Relaxed structures: I-43d Y2C3(100) on Fm-3m Cu(100)

1 cell of Y2C3(100) on 10 of Cu(100), with [001] along [01-2]; the film is strained by −2.9% and −2.9% in the plane and +2.8% along its normal. The learned potential PET-MAD placed the film on the substrate, for up to three pairs of terminations. DFT then relaxed up to 6 Å on each side of the interface, with the rest of the substrate held and the rest of the film rigid, and the same atoms of each slab alone.

The interface (36 C, 70 Cu and 24 Y atoms), relaxed in r2SCAN+rVV10:
130
Lattice="2.5239 7.5718 0 -7.5718 2.5239 0 0 0 38.4" pbc="T T F"
Cu -5.048 2.523 6.942
Cu -2.524 2.523 6.942
Cu 0 2.523 6.942
Cu -5.048 5.047 6.942
Cu -2.524 5.047 6.942
Cu 0 5.047 6.942
Cu -5.048 7.571 6.942
Cu -2.524 7.57 6.942
Cu 0 7.57 6.942
Cu 2.524 7.571 6.942
Cu -1.263 1.261 8.66
Cu -6.311 3.785 8.66
Cu -3.787 3.785 8.66
Cu -1.263 3.784 8.66
Cu 1.261 3.784 8.66
Cu -3.787 6.308 8.66
Cu -1.263 6.308 8.66
Cu 1.261 6.308 8.66
Cu -3.787 8.832 8.66
Cu -1.263 8.832 8.66
Cu 0.001 0.001 10.438
Cu -5.047 2.525 10.438
Cu -2.523 2.525 10.438
Cu 0.001 2.525 10.438
Cu -5.047 5.049 10.438
Cu -2.523 5.049 10.438
Cu 0.001 5.049 10.438
Cu -5.047 7.573 10.438
Cu -2.523 7.573 10.438
Cu 0.001 7.573 10.438
Cu -3.786 1.262 12.192
Cu -1.262 1.262 12.192
Cu -6.31 3.786 12.192
Cu -3.786 3.786 12.192
Cu -1.262 3.786 12.192
Cu 1.262 3.786 12.192
Cu -3.786 6.31 12.192
Cu -1.262 6.31 12.192
Cu 1.262 6.31 12.192
Cu -3.786 8.834 12.192
Cu -5.014 2.517 13.994
Cu -0.079 2.519 13.999
Cu -7.542 2.56 13.982
Cu -5.054 4.995 13.958
Cu -2.5 4.999 13.994
Cu -0.026 5.059 14.035
Cu -5.026 7.599 14.026
Cu -2.487 7.568 14.009
Cu -0.008 7.622 14.001
Cu -2.551 2.53 14.067
Cu -6.344 6.178 15.638
Cu -3.732 6.193 15.666
Cu 1.27 6.499 15.698
Cu -3.593 8.932 15.804
Cu -1.286 1.357 15.943
Cu -3.906 3.709 15.918
Cu -6.38 3.766 15.854
Cu -1.266 6.317 15.869
Cu -3.703 1.238 15.999
Cu -1.436 3.816 16.014
Cu -4.971 7.585 17.016
Cu 0.265 5.018 17.27
Cu 2.513 7.55 17.649
Cu -5.352 5.127 17.71
Cu -2.96 5.055 17.703
Cu -2.485 7.553 17.717
Cu -5.1 2.551 17.823
Cu -0.131 2.561 17.77
Cu 0.078 7.478 17.851
Cu -2.617 2.499 18.005
C -2.862 6.339 19.257
Y -0.888 5.015 19.562
Y -4.996 7.562 19.554
Y -1.695 8.454 20.431
Y -4.11 4.185 20.458
C -2.948 6.329 20.615
C -2.286 2.379 20.728
C -6.031 2.685 20.781
C -1.807 3.485 21.294
C 0.872 5.043 21.315
C -4.026 9.141 21.258
Y 1.27 7.466 21.449
Y 0.467 2.631 21.454
C 0.868 5.088 22.684
Y -1.531 5.464 22.664
Y -4.318 7.16 22.66
C -0.716 7.734 22.715
C -5.145 4.895 22.771
C -3.928 4.492 23.149
C -1.911 8.124 23.149
C -0.409 1.222 23.403
Y -2.554 2.379 23.527
Y -5.805 2.669 23.552
Y 0.697 3.42 24.699
Y 1.004 6.675 24.725
C -0.381 1.253 24.771
C -1.141 5.289 25.108
C -4.735 7.276 25.118
C -1.504 4.071 25.487
C -4.366 8.5 25.473
C -4.208 2.505 25.571
Y -3.782 4.895 25.686
Y -2.083 7.681 25.686
Y -1.701 2.104 26.798
C -4.133 2.454 26.929
Y -6.549 2.857 26.878
C -0.096 7.411 26.923
C 0.878 2.996 27.184
C 1.072 7.079 27.457
Y -0.674 5.105 27.669
C -2.843 6.244 27.691
C -5.592 5.026 27.75
Y -4.984 7.412 27.77
Y -1.659 8.378 28.919
Y -3.875 4.055 28.99
C -2.667 6.199 29.039
C -1.513 3.362 29.092
C -3.932 9.055 29.204
C -1.765 2.13 29.469
C -6.282 2.717 29.605
Y 0.735 2.527 29.881
C 1.126 4.942 29.86
Y 1.364 7.412 29.902
Y -1.372 5.314 30.954
Y -4.134 7.165 31.042
C 1.02 4.994 31.164
C -0.664 7.698 31.224
C -4.843 4.793 31.301
C -3.622 4.75 31.602
C -1.867 7.734 31.59

The strained slab of I-43d Y2C3(100) alone (36 C and 24 Y atoms), relaxed in r2SCAN+rVV10:
60
Lattice="2.5239 7.5718 0 -7.5718 2.5239 0 0 0 25.6" pbc="T T F"
C -2.891 6.341 6.619
Y -0.861 5.104 6.827
Y -4.938 7.503 6.84
C -2.88 6.287 7.958
Y -1.716 8.435 8.046
Y -4.097 4.181 8.088
C -2.356 2.339 8.169
C -5.99 2.703 8.186
C -1.728 3.475 8.473
C -4.064 9.122 8.502
C 0.874 5.045 8.614
Y 0.497 2.667 8.884
Y 1.277 7.426 8.876
C 0.882 5.052 9.993
Y -1.502 5.452 10.01
Y -4.32 7.164 10.034
C -0.681 7.696 10.298
C -5.135 4.912 10.369
C -3.86 4.491 10.513
C -1.935 8.107 10.511
C -0.393 1.219 10.791
Y -2.522 2.394 10.883
Y -5.813 2.654 10.895
Y 0.718 3.42 12.061
Y 1.006 6.677 12.083
C -0.408 1.262 12.153
C -1.13 5.29 12.47
C -4.724 7.277 12.48
C -1.493 4.072 12.85
C -4.355 8.501 12.836
C -4.197 2.506 12.934
Y -3.771 4.896 13.049
Y -2.072 7.682 13.048
Y -1.689 2.106 14.161
Y -6.538 2.858 14.241
C -4.122 2.455 14.292
C -0.084 7.412 14.285
C 0.889 2.997 14.547
C 1.083 7.081 14.82
Y -0.663 5.106 15.032
C -5.581 5.027 15.113
C -2.832 6.245 15.054
Y -4.973 7.413 15.133
Y -1.648 8.38 16.282
Y -3.863 4.056 16.353
C -2.656 6.201 16.401
C -1.501 3.364 16.454
C -3.921 9.056 16.567
C -1.754 2.131 16.832
C -6.271 2.719 16.967
Y 0.747 2.528 17.244
C 1.138 4.944 17.223
Y 1.375 7.414 17.265
Y -1.361 5.316 18.317
Y -4.122 7.166 18.405
C 1.031 4.995 18.527
C -0.653 7.699 18.587
C -4.832 4.795 18.664
C -3.611 4.751 18.965
C -1.856 7.735 18.953

The interface (36 C, 70 Cu and 24 Y atoms), relaxed in r2SCAN+rVV10:
130
Lattice="2.5239 7.5718 0 -7.5718 2.5239 0 0 0 38.4" pbc="T T F"
Cu -5.048 2.523 6.748
Cu -2.524 2.523 6.748
Cu 0 2.523 6.748
Cu -5.048 5.047 6.748
Cu -2.524 5.047 6.748
Cu 0 5.047 6.748
Cu -5.048 7.571 6.748
Cu -2.524 7.57 6.748
Cu 0 7.57 6.748
Cu 2.524 7.571 6.748
Cu -1.263 1.261 8.466
Cu -6.311 3.785 8.466
Cu -3.787 3.785 8.466
Cu -1.263 3.784 8.466
Cu 1.261 3.784 8.466
Cu -3.787 6.308 8.466
Cu -1.263 6.308 8.466
Cu 1.261 6.308 8.466
Cu -3.787 8.832 8.466
Cu -1.263 8.832 8.466
Cu 0.001 0.001 10.244
Cu -5.047 2.525 10.244
Cu -2.523 2.525 10.244
Cu 0.001 2.525 10.244
Cu -5.047 5.049 10.244
Cu -2.523 5.049 10.244
Cu 0.001 5.049 10.244
Cu -5.047 7.573 10.244
Cu -2.523 7.573 10.244
Cu 0.001 7.573 10.244
Cu -3.786 1.262 11.998
Cu -1.262 1.262 11.998
Cu -6.31 3.786 11.998
Cu -3.786 3.786 11.998
Cu -1.262 3.786 11.998
Cu 1.262 3.786 11.998
Cu -3.786 6.31 11.998
Cu -1.262 6.31 11.998
Cu 1.262 6.31 11.998
Cu -3.786 8.834 11.998
Cu -7.556 2.542 13.797
Cu -5.05 2.52 13.79
Cu -2.513 2.516 13.79
Cu -0.005 2.526 13.827
Cu -5.073 5.038 13.797
Cu -2.532 5.047 13.78
Cu 0.012 5.041 13.824
Cu -5.048 7.577 13.787
Cu -2.499 7.588 13.785
Cu 0.022 7.566 13.796
Cu -3.791 6.317 15.517
Cu -1.249 1.24 15.626
Cu -3.712 1.286 15.602
Cu -3.829 3.749 15.564
Cu -1.326 3.793 15.595
Cu -6.274 6.294 15.63
Cu -1.264 6.325 15.568
Cu 1.323 6.328 15.59
Cu -3.749 8.864 15.584
Cu -6.32 3.759 15.672
Cu -0.061 5.053 17.234
Cu -0.067 2.533 17.319
Cu -2.703 5.015 17.326
Cu -2.422 7.598 17.284
Cu -4.972 2.459 17.449
Cu -5.085 4.945 17.439
Cu -4.834 7.562 17.371
Cu 0.05 7.665 17.445
Cu -2.497 2.571 17.512
Cu -7.434 2.584 17.62
C 0.707 6.282 18.727
C -3.94 5.796 18.931
C 2.024 6.158 18.931
Y 1.222 3.821 19.469
Y -1.498 5.93 19.478
Y -3.562 8.471 20.194
Y -4.209 3.612 20.319
C -3.922 6.045 20.286
C -3.506 1.293 20.728
C -6.683 3.215 20.744
C -6.471 4.435 21.165
C -1.29 7.69 21.229
C -0.134 4.752 21.26
Y 1.042 6.883 21.278
Y -1.25 2.573 21.419
Y -5.51 6.188 22.547
C -2.998 3.577 22.638
C -0.112 4.761 22.623
Y -2.257 5.886 22.566
C -4.772 8.49 22.582
C -4.184 4.061 23.027
C -3.612 8.041 23.036
C -1.363 1.012 23.35
Y -6.539 3.1 23.441
Y -3.754 1.402 23.47
Y -0.963 3.376 24.639
Y 0.794 6.125 24.631
C -1.346 0.963 24.715
C -1.838 5.722 25.018
C -5.906 6.288 25.008
C -6.346 5.097 25.387
C -1.398 6.922 25.374
C -5.122 2.221 25.472
Y -4.029 4.389 25.587
Y -3.716 7.637 25.586
Y 0.216 0.852 26.658
Y -3.027 1.099 26.794
C -5.17 2.253 26.826
C -5.485 8.621 26.858
C -1.083 3.104 27.182
C 0.914 6.57 27.284
C -2.359 3.401 27.472
Y 1.271 3.91 27.517
Y -1.523 5.707 27.747
C -3.924 6.006 27.701
Y -4.37 3.631 28.767
Y -3.672 8.44 28.753
C -4.092 6.059 29.082
C -7.028 3.339 29.217
C -1.417 7.791 29.176
C -3.217 1.306 29.526
C 0.256 4.631 29.453
Y -1.296 2.721 29.638
Y 0.899 6.998 29.717
C -6.61 4.193 30.09
C -0.602 5.027 30.402
Y -5.694 6.251 30.885
Y -2.344 6.376 30.994
C -4.92 8.616 31.189
C -4.005 7.965 31.747

The strained slab of I-43d Y2C3(100) alone (36 C and 24 Y atoms), relaxed in r2SCAN+rVV10:
60
Lattice="2.5239 7.5718 0 -7.5718 2.5239 0 0 0 26.88" pbc="T T F"
C 0.86 6.162 6.944
C -5.488 8.701 7.26
C -3.859 5.798 7.435
Y -1.453 5.748 7.627
Y -6.162 6.323 7.61
C -3.794 6.024 8.741
Y -3.53 8.465 8.757
Y -4.151 3.614 8.924
C -3.54 1.315 9
C -6.606 3.199 9.056
C -1.196 7.59 9.23
C -6.476 4.479 9.341
C -0.094 4.742 9.461
Y 1.049 6.834 9.611
Y -1.203 2.589 9.731
C -0.091 4.684 10.825
Y -2.205 5.88 10.824
Y -5.481 6.161 10.855
C -4.773 8.46 11.106
C -2.923 3.555 11.179
C -4.146 4.106 11.335
C -3.533 8.018 11.286
C -1.347 0.921 11.615
Y -3.706 1.352 11.695
Y -6.512 3.112 11.706
Y -0.922 3.372 12.902
Y 0.835 6.12 12.894
C -1.305 0.958 12.978
C -1.797 5.717 13.281
C -5.865 6.284 13.271
C -1.358 6.917 13.637
C -5.081 2.216 13.735
C -6.305 5.092 13.651
Y -3.676 7.632 13.849
Y -3.988 4.384 13.85
Y 0.257 0.847 14.921
Y -2.986 1.094 15.057
C -5.129 2.248 15.09
C -5.444 8.616 15.121
C -1.042 3.1 15.445
C 0.955 6.565 15.547
C -2.318 3.397 15.735
Y -6.26 6.429 15.78
Y -1.482 5.702 16.01
C -3.883 6.002 15.964
Y -4.329 3.627 17.031
Y -3.631 8.436 17.016
C -4.051 6.054 17.345
C -1.376 7.787 17.439
C -6.987 3.334 17.48
C 0.297 4.627 17.716
C -3.176 1.302 17.789
Y -1.255 2.716 17.901
Y 0.94 6.993 17.98
C -6.569 4.188 18.354
C -0.561 5.022 18.666
Y -5.653 6.246 19.148
Y -2.303 6.371 19.257
C -4.879 8.611 19.452
C -3.964 7.96 20.011

The interface (36 C, 70 Cu and 24 Y atoms), relaxed in r2SCAN+rVV10:
130
Lattice="2.5239 7.5718 0 -7.5718 2.5239 0 0 0 38.4" pbc="T T F"
Cu -5.048 2.523 6.855
Cu -2.524 2.523 6.855
Cu 0 2.523 6.855
Cu -5.048 5.047 6.855
Cu -2.524 5.047 6.855
Cu 0 5.047 6.855
Cu -5.048 7.571 6.855
Cu -2.524 7.57 6.855
Cu 0 7.57 6.855
Cu 2.524 7.571 6.855
Cu -1.263 1.261 8.573
Cu -6.311 3.785 8.573
Cu -3.787 3.785 8.573
Cu -1.263 3.784 8.573
Cu 1.261 3.784 8.573
Cu -3.787 6.308 8.573
Cu -1.263 6.308 8.573
Cu 1.261 6.308 8.573
Cu -3.787 8.832 8.573
Cu -1.263 8.832 8.573
Cu 0.001 0.001 10.351
Cu -5.047 2.525 10.351
Cu -2.523 2.525 10.351
Cu 0.001 2.525 10.351
Cu -5.047 5.049 10.351
Cu -2.523 5.049 10.351
Cu 0.001 5.049 10.351
Cu -5.047 7.573 10.351
Cu -2.523 7.573 10.351
Cu 0.001 7.573 10.351
Cu -3.786 1.262 12.105
Cu -1.262 1.262 12.105
Cu -6.31 3.786 12.105
Cu -3.786 3.786 12.105
Cu -1.262 3.786 12.105
Cu 1.262 3.786 12.105
Cu -3.786 6.31 12.105
Cu -1.262 6.31 12.105
Cu 1.262 6.31 12.105
Cu -3.786 8.834 12.105
Cu -0.027 0.009 13.934
Cu -5.045 2.509 13.916
Cu -2.524 2.522 13.924
Cu -0.001 2.538 13.917
Cu -5.02 5.036 13.935
Cu -2.525 5.037 13.941
Cu -0.019 5.07 13.918
Cu -2.505 7.545 13.917
Cu -5.049 7.57 13.869
Cu 0.001 7.578 13.94
Cu -3.815 8.766 15.649
Cu -6.309 3.784 15.686
Cu -1.267 3.819 15.748
Cu -6.279 6.373 15.655
Cu -1.256 8.793 15.746
Cu -1.288 1.313 15.792
Cu -3.76 3.729 15.794
Cu -3.736 6.323 15.757
Cu -1.261 6.306 15.827
Cu 1.212 6.29 15.755
Cu -5.105 2.409 17.382
Cu 0.055 2.626 17.385
Cu -5.015 5.09 17.415
Cu 2.494 7.522 17.41
Cu -5.043 7.57 17.539
Cu -2.539 5.038 17.567
Cu 0.017 7.574 17.565
Cu -2.526 2.52 17.714
Cu -0.059 5.134 17.776
Cu -2.458 7.474 17.776
C -6.056 5.559 19.064
C -4.05 9.554 19.061
C 0.459 3.785 19.271
C -2.994 8.804 19.276
C -2.527 2.506 19.601
Y -0.438 1.31 19.782
Y -4.621 3.705 19.784
Y -1.337 4.648 20.686
Y -1.199 7.94 20.701
C -2.536 2.505 20.928
C 0.54 6.145 21.147
C -3.081 6.448 21.157
C -3.672 5.35 21.537
C 1.135 7.236 21.544
C -6.315 3.769 21.657
Y -5.959 6.168 21.691
Y -4.145 8.946 21.692
Y -1.133 1.64 22.963
Y -3.926 3.373 22.966
C -6.313 3.786 23.008
C -0.337 3.925 23.031
C -2.21 8.665 23.061
C -1.555 4.311 23.408
C -0.993 8.284 23.448
C -5.061 7.537 23.737
Y 0.352 6.139 23.833
Y -2.901 6.453 23.855
Y -6.434 2.146 25.026
Y -6.19 5.399 25.018
C -5.051 7.558 25.102
C -0.732 1.51 25.396
C -4.326 3.498 25.405
C -3.958 4.722 25.761
C 1.429 7.865 25.775
Y -1.657 3.929 25.884
C -1.261 6.289 25.896
Y -0.879 8.625 25.983
Y 1.148 5.859 27.049
C 0.268 3.599 27.214
Y -3.637 6.65 27.158
C -1.248 6.278 27.271
C -2.898 8.92 27.282
C -4.099 9.424 27.608
C -6.099 5.79 27.738
Y -4.675 3.554 27.885
Y -0.338 1.406 27.99
C -2.66 2.5 28.646
Y -1.259 4.532 29.069
Y -1.004 7.798 29.266
C -1.91 2.186 29.782
C -5.791 3.613 29.912
C 0.726 5.812 29.88
C -3.371 6.838 29.895
Y -4.246 9.006 29.988
C -3.283 5.513 30.072
Y -5.707 6.031 30.117
C 0.951 6.807 30.702
Y -3.714 3.393 31.002
C -6.475 3.755 31.052
Y -1.092 1.308 31.706

The strained slab of I-43d Y2C3(100) alone (36 C and 24 Y atoms), relaxed in r2SCAN+rVV10:
60
Lattice="2.5239 7.5718 0 -7.5718 2.5239 0 0 0 25.92" pbc="T T F"
C -6.101 5.468 6.652
C -4.007 9.571 6.654
C 0.477 3.645 6.984
C -3.013 8.876 6.998
C -2.528 2.469 7.144
Y -0.428 1.324 7.242
Y -4.633 3.62 7.245
Y -1.287 4.595 8.44
C -2.541 2.476 8.459
Y -1.25 7.931 8.469
C 0.505 6.157 8.71
C -3.052 6.375 8.724
C -3.685 5.275 9.052
C 1.155 7.241 9.06
C -6.31 3.736 9.207
Y -5.93 6.111 9.307
Y -4.167 8.939 9.321
Y -1.135 1.606 10.533
Y -3.924 3.34 10.532
C -6.315 3.747 10.557
C -0.307 3.872 10.698
C -2.238 8.648 10.752
C -1.553 4.276 10.991
C -0.979 8.264 11.029
C -5.068 7.495 11.316
Y 0.357 6.123 11.388
Y -2.909 6.406 11.408
Y -6.191 5.368 12.593
Y -3.91 9.687 12.6
C -5.052 7.527 12.677
C -0.733 1.479 12.97
C -4.327 3.466 12.98
C -3.959 4.691 13.336
C 1.428 7.834 13.349
Y -1.657 3.897 13.458
C -1.261 6.258 13.47
Y -0.88 8.594 13.558
Y 1.147 5.828 14.624
Y -3.638 6.619 14.732
C 0.267 3.568 14.788
C -1.249 6.247 14.845
C -2.899 8.889 14.856
C -4.1 9.393 15.182
C -6.1 5.759 15.312
Y -4.676 3.523 15.459
Y -0.339 1.375 15.564
C -2.661 2.469 16.221
Y -1.26 4.501 16.643
Y -1.005 7.767 16.841
C -1.911 2.155 17.356
C -5.792 3.582 17.486
C 0.726 5.781 17.454
C -3.372 6.806 17.47
C -3.284 5.482 17.646
Y -4.247 8.975 17.562
Y -5.708 6 17.692
C 0.95 6.776 18.276
Y -3.715 3.362 18.576
C -6.476 3.724 18.626
Y -1.093 1.277 19.28
